Relaxed crystal structures

Cs2SiOS2 (C2/m), relaxed in r2SCAN+rVV10:
{"group": "C2/m", "cell": {"a": 13.859, "b": 6.943, "c": 9.74, "beta": 130.47}, "sites": [["Cs", "4i", 0.0639, 0, 0.3156], ["Cs", "4i", 0.2916, 0, 0.1939], ["Si", "4i", 0.4005, 0, 0.8439], ["O", "4g", 0, 0.3282, 0], ["S", "4i", 0.2243, 0, 0.7769], ["S", "4i", 0.395, 0, 0.6262]]}

K2SiO3 (Cmcm), relaxed in r2SCAN+rVV10:
{"group": "Cmcm", "cell": {"a": 11.523, "b": 6.327, "c": 5.343}, "sites": [["K", "8g", 0.1556, 0.3011, 0.25], ["Si", "4c", 0, 0.8404, 0.25], ["O", "4a", 0, 0, 0], ["O", "8g", 0.1195, 0.7119, 0.25]]}

Cs2SiH2Cl4 (I4/mmm), relaxed in r2SCAN+rVV10:
{"group": "I4/mmm", "cell": {"a": 7.347, "c": 9.329}, "sites": [["Cs", "4d", 0, 0.5, 0.25], ["Si", "2a", 0, 0, 0], ["H", "4e", 0, 0, 0.1585], ["Cl", "8h", 0.224, 0.224, 0]]}

SiCH2Cl2 (Cc), relaxed in r2SCAN+rVV10:
{"group": "Cc", "cell": {"a": 6.134, "b": 11.266, "c": 5.719, "beta": 102.73}, "sites": [["Si", "4a", 0, 0.0668, 0], ["C", "4a", 0.0889, 0.0583, 0.3318], ["Cl", "4a", 0.1284, 0.2213, 0.8919], ["Cl", "4a", 0.6588, 0.0874, 0.9094], ["H", "4a", 0.2726, 0.0608, 0.3786], ["H", "4a", 1.033, 0.1411, 0.4009]]}

SiCH2Br2 (Cc), relaxed in r2SCAN+rVV10:
{"group": "Cc", "cell": {"a": 6.518, "b": 12.599, "c": 5.723, "beta": 100.58}, "sites": [["Si", "4a", 0, 0.0622, 0], ["C", "4a", 0.0795, 0.0514, 0.3289], ["Br", "4a", 0.1461, 0.2094, 0.8897], ["Br", "4a", 0.6589, 0.0918, 0.912], ["H", "4a", 0.2511, 0.0545, 0.3699], ["H", "4a", 0.0254, 0.1245, 0.4027]]}

SiCH2Br2 (C2/m), relaxed in r2SCAN+rVV10:
{"group": "C2/m", "cell": {"a": 6.142, "b": 12.202, "c": 6.425, "beta": 102.32}, "sites": [["Si", "4i", 0.0977, 0, 0.1777], ["C", "4i", 0.9279, 0, 0.3863], ["Br", "8j", 0.314, 0.1483, 0.2206], ["H", "8j", 0.8188, 0.072, 0.359]]}

SiCH2Br2 (Ama2), relaxed in r2SCAN+rVV10:
{"group": "Ama2", "cell": {"a": 6.325, "b": 7.059, "c": 10.176}, "sites": [["C", "4a", 0, 0, 0], ["Si", "4b", 0.25, 0.0458, 0.0932], ["Br", "4b", 0.25, 0.3499, 0.1507], ["Br", "4b", 0.25, 0.8697, 0.2751], ["H", "8c", 0.974, 0.1224, 0.9354]]}

SiCH2Br2 (Cc), relaxed in r2SCAN+rVV10:
{"group": "Cc", "cell": {"a": 6.816, "b": 12.63, "c": 6.332, "beta": 116.23}, "sites": [["C", "4a", 0, -0.0014, 0], ["Si", "4a", 0.1561, 0.0238, 0.3238], ["Br", "4a", 0.2557, 0.1929, 0.3695], ["Br", "4a", 0.452, 0.9209, 0.4656], ["H", "4a", 0.8899, 0.0662, 0.9246], ["H", "4a", 0.8953, 0.929, 0.9737]]}

SiCH2Br2 (C2221), relaxed in r2SCAN+rVV10:
{"group": "C222_1", "cell": {"a": 14.852, "b": 5.972, "c": 5.161}, "sites": [["Si", "4a", 0.065, 0, 0], ["C", "4b", 0, 0.1555, 0.25], ["Br", "8c", 0.1555, 0.2405, 0.7966], ["H", "8c", 0.0479, 0.2645, 0.3512]]}

SiCH2Br2 (Ima2), relaxed in r2SCAN+rVV10:
{"group": "Ima2", "cell": {"a": 6.318, "b": 7.604, "c": 9.344}, "sites": [["C", "4a", 0, 0, 0], ["Si", "4b", 0.25, 0.0439, 0.1003], ["Br", "4b", 0.25, 0.3292, 0.1552], ["Br", "4b", 0.25, 0.883, 0.3001], ["H", "8c", 0.9758, 0.1136, 0.9296]]}
